Relaxed surfaces of Sc3TaO7 (C2/m)

Miller indices refer to the conventional cell with roughly a = 10.5 Å, b = 3.9 Å, c = 14.2 Å, beta = 95.8°. A slab's termination, or an adsorbate's site, needn't be the most stable one. Unless it was free, the lattice is the bulk crystal's, which may come from another functional.

A (110) slab (42 O, 18 Sc and 6 Ta atoms), relaxed in r2SCAN:
66
Lattice="5.5912 0 0 -1.0803 14.21 0 0 0 24.9051" pbc="T T F"
O 1.562 8.59 7.407
O 2.886 0.865 7.771
O 2.968 4.731 7.849
O 2.418 11.608 8
O 4.271 7.646 8.113
Sc 3.113 9.783 8.116
Sc 3.851 2.512 8.328
Sc 3.181 13.6 8.416
O -0.241 4.131 8.638
Ta 4.306 5.783 8.69
O -0.537 10.067 8.714
O 5.248 1.259 8.768
O -0.503 13.013 8.821
Ta 0.465 8.414 8.851
O 0.617 6.45 9.174
Sc 1.474 0.624 9.278
Sc 1.574 4.564 9.407
Sc 0.829 11.678 9.362
O 1.943 9.504 9.737
O 2.459 2.723 9.787
O 1.934 13.399 9.931
O 3.376 5.745 10.27
O -0.055 8.398 10.985
O 1.313 0.748 11.361
O 1.361 4.645 11.501
O 0.825 11.413 11.483
Sc 1.726 9.585 11.771
Sc 2.415 2.426 11.887
Sc 1.797 13.495 11.981
O 2.69 7.654 12.073
Ta 2.841 5.684 12.334
O 3.771 1.123 12.362
O 3.6 10.004 12.414
O 3.788 3.999 12.491
O 3.616 12.881 12.543
Ta 4.546 8.32 12.571
O 4.698 6.35 12.832
Sc 0 0.509 12.924
Sc -0.619 11.577 13.018
Sc 0.071 4.418 13.134
O 0.972 2.591 13.422
O 0.436 9.358 13.404
O 0.483 13.256 13.544
O 1.852 5.605 13.92
O 4.012 8.258 14.635
O 5.454 0.605 14.974
O -0.663 11.281 15.118
O -0.146 4.499 15.168
Sc 0.968 2.326 15.543
Sc 0.222 9.44 15.498
Sc 0.322 13.38 15.627
O 1.179 7.554 15.731
O 2.3 0.991 16.084
Ta 1.331 5.59 16.054
O 2.14 12.744 16.137
O 2.333 3.936 16.191
Ta 3.081 8.221 16.215
O 2.038 9.873 16.267
Sc 4.207 0.404 16.489
Sc 3.536 11.492 16.577
Sc 4.275 4.221 16.789
O 3.117 6.358 16.792
O 4.969 2.396 16.905
O 4.42 9.272 17.056
O 4.502 13.138 17.134
O 0.235 5.414 17.498

A (001) slab (14 O, 6 Sc and 2 Ta atoms), relaxed in r2SCAN with the first 8 atoms held:
22
Lattice="3.8958 0 0 -1.9479 5.2409 0 0 0 27.7097" pbc="T T F"
Ta 0 1.444 11.77
O 1.948 1.827 11.771
O 0 3.12 12.877
Sc 1.948 3.737 13.032
O 0 0.488 13.443
O 1.948 2.763 14.838
Sc 0 1.965 15.056
O 0 0.488 16.323
O 0 0.903 7.437
O 1.948 3.365 8.019
Sc 0 2.757 8.091
O 0 4.748 9.023
Ta 1.948 5.099 8.981
O 0 1.775 9.801
O 1.948 4.837 11.036
O 0 3.163 16.731
Sc 1.948 3.819 16.887
Sc 0 1.416 18.201
O 1.948 2.051 18.27
O 1.948 4.735 18.798
Sc 1.948 3.151 19.907
O 0 2.575 20.143

A (010) slab (84 O, 36 Sc and 12 Ta atoms), relaxed in r2SCAN:
132
Lattice="10.4818 0 0 -1.1525 14.2044 0 0 0 24.6396" pbc="T T F"
O 10.085 4.162 7.236
O 0.535 6.547 7.23
O 8.795 7.658 7.23
O -0.755 10.043 7.236
O 7.482 0.86 7.44
O 10.062 1.235 7.414
Sc 1.649 4.448 7.409
O 7.539 4.712 7.376
O 3.348 5.597 7.39
O 5.981 8.607 7.39
O 1.79 9.493 7.376
Sc 7.68 9.757 7.409
O -0.733 12.969 7.414
O 1.847 13.344 7.44
O 2.328 2.608 7.501
O 7.002 11.596 7.501
Sc 1.498 0.62 7.568
Sc 8.593 2.496 7.56
Ta 9.078 5.769 7.639
Ta 0.252 8.435 7.639
Sc 0.736 11.709 7.56
Sc 7.831 13.584 7.568
Ta 3.802 5.763 9.153
O 5.735 6.448 9.242
O 3.595 7.756 9.242
Ta 5.527 8.441 9.153
Sc 6.668 0.648 9.339
O 4.733 1.209 9.336
O 4.787 4.084 9.347
Sc 6.743 4.568 9.335
Sc 2.586 9.636 9.335
O 4.542 10.12 9.347
O 4.596 12.996 9.336
Sc 2.661 13.557 9.339
O 2.074 0.764 9.438
Sc 3.269 2.506 9.37
O 7.786 2.763 9.404
O 2.08 4.647 9.363
O 7.249 9.557 9.363
O 1.543 11.441 9.404
Sc 6.06 11.699 9.37
O 7.255 13.441 9.438
O 8.841 5.783 9.46
O 0.488 8.421 9.46
O 7.323 0.82 11.321
O 2.475 2.715 11.341
Sc 1.512 4.533 11.33
O 7.374 4.731 11.323
O 3.412 5.755 11.251
O 5.917 8.449 11.251
O 1.956 9.473 11.323
Sc 7.817 9.672 11.33
O 6.854 11.489 11.341
O 2.006 13.384 11.321
Sc 1.43 0.624 11.386
O 9.994 1.224 11.37
Sc 8.528 2.506 11.369
O 10.01 4.099 11.439
O 0.488 6.449 11.429
O 8.842 7.755 11.429
O -0.681 10.105 11.439
Sc 0.801 11.699 11.369
O -0.665 12.98 11.37
Sc 7.9 13.58 11.386
Ta 9.056 5.777 11.546
Ta 0.273 8.428 11.546
Ta 3.815 5.777 13.093
Ta 5.514 8.428 13.093
O 4.769 4.099 13.2
O 5.729 6.449 13.211
O 3.601 7.755 13.211
O 4.56 10.105 13.2
Sc 6.671 0.624 13.254
O 2.082 0.82 13.319
O 4.753 1.224 13.269
Sc 3.287 2.506 13.271
O 7.716 2.715 13.298
Sc 6.753 4.533 13.309
O 2.133 4.731 13.317
O 7.196 9.473 13.317
Sc 2.576 9.672 13.309
O 1.613 11.489 13.298
Sc 6.042 11.699 13.271
O 4.576 12.98 13.269
O 7.247 13.384 13.319
Sc 2.659 13.58 13.254
O 8.653 5.755 13.388
O 0.676 8.449 13.388
O 7.315 0.764 15.202
O 2.545 2.763 15.236
O 3.6 5.783 15.18
O 5.729 8.421 15.18
O 6.784 11.441 15.236
O 2.014 13.441 15.202
Sc 1.427 0.648 15.301
O 9.974 1.209 15.303
Sc 8.51 2.506 15.27
O 10.028 4.084 15.292
Sc 1.502 4.568 15.305
O 7.321 4.647 15.276
O 2.009 9.557 15.276
Sc 7.827 9.636 15.305
O -0.699 10.12 15.292
Sc 0.819 11.699 15.27
O -0.645 12.996 15.303
Sc 7.902 13.557 15.301
O 0.494 6.448 15.398
O 8.836 7.756 15.398
Ta 9.043 5.763 15.487
Ta 0.286 8.441 15.487
Ta 3.837 5.769 17.001
Ta 5.492 8.435 17.001
Sc 6.739 0.62 17.071
Sc 3.352 2.496 17.08
O 7.569 2.608 17.139
O 1.761 11.596 17.139
Sc 5.977 11.709 17.08
Sc 2.59 13.584 17.071
O 2.242 0.86 17.199
O 4.821 1.235 17.226
Sc 6.89 4.448 17.231
O 8.589 5.597 17.249
O 0.74 8.607 17.249
Sc 2.44 9.757 17.231
O 4.508 12.969 17.226
O 7.088 13.344 17.199
O 2.298 4.712 17.264
O 7.031 9.493 17.264
O 4.844 4.162 17.403
O 5.776 6.547 17.41
O 3.554 7.658 17.41
O 4.485 10.043 17.403

A (203) slab (56 O, 24 Sc and 8 Ta atoms), relaxed in r2SCAN:
88
Lattice="3.8958 0 0 -1.9479 22.0576 0 0 0 29.4969" pbc="T T F"
O 0 7.145 7.441
O 1.948 5.093 7.801
Ta 0 5.458 8.168
O 0 10.425 8.419
O 1.948 13.081 8.58
Sc 1.948 11.23 8.752
Sc 0 8.496 8.95
O 1.948 16.852 9.379
O 0 3.761 9.461
O 1.948 8.695 9.55
Sc 1.948 14.746 9.591
O 1.948 1.114 9.825
O 0 6.286 9.853
Sc 0 17.303 10.003
O 0 15.09 10.071
Sc 0 1.666 10.237
O 0 19.254 10.659
O 1.948 11.105 10.84
Sc 0 21.255 10.814
Ta 0 4.681 11.189
O 0 9.003 11.218
O 1.948 21.865 11.16
O 1.948 5.029 11.442
Ta 1.948 9.245 11.445
O 1.948 14.227 11.746
O 0 2.914 11.88
O 0 16.918 12.002
Sc 0 14.968 12.119
Sc 1.948 12.292 12.494
Sc 0 18.783 12.741
O 1.948 7.798 12.822
O 0 20.976 12.818
O 0 12.694 12.993
O 0 5.316 13.132
O 1.948 10.266 13.215
O 1.948 19.132 13.324
Sc 1.948 21.375 13.357
Sc 1.948 5.72 13.606
O 0 1.164 14.129
Sc 0 3.108 14.105
O 0 15.07 14.281
O 1.948 3.848 14.446
Ta 1.948 8.804 14.567
O 1.948 12.961 14.666
O 0 9.096 14.83
Ta 0 13.253 14.93
O 0 18.21 15.051
O 1.948 6.987 15.216
Sc 1.948 18.95 15.391
O 1.948 20.893 15.368
Sc 0 16.338 15.891
Sc 0 0.682 16.139
O 0 2.925 16.173
O 0 11.791 16.282
O 1.948 16.741 16.365
O 1.948 9.364 16.504
O 1.948 1.082 16.679
O 0 14.26 16.675
Sc 1.948 3.274 16.756
Sc 0 9.765 17.003
Sc 1.948 7.09 17.378
O 1.948 5.14 17.495
O 1.948 19.143 17.617
O 0 7.831 17.751
Ta 0 12.813 18.052
O 0 17.029 18.054
O 0 0.193 18.337
O 1.948 13.054 18.279
Ta 1.948 17.377 18.308
Sc 1.948 0.802 18.683
O 0 10.952 18.657
O 1.948 2.804 18.838
Sc 1.948 20.391 19.26
O 1.948 6.968 19.426
Sc 1.948 4.755 19.494
O 1.948 15.772 19.644
O 0 20.944 19.672
Sc 0 7.311 19.906
O 0 13.362 19.947
O 1.948 18.297 20.035
O 0 5.206 20.118
Sc 1.948 13.561 20.547
Sc 0 10.827 20.745
O 0 8.976 20.917
O 1.948 11.633 21.078
Ta 1.948 16.6 21.329
O 0 16.964 21.696
O 1.948 14.913 22.055
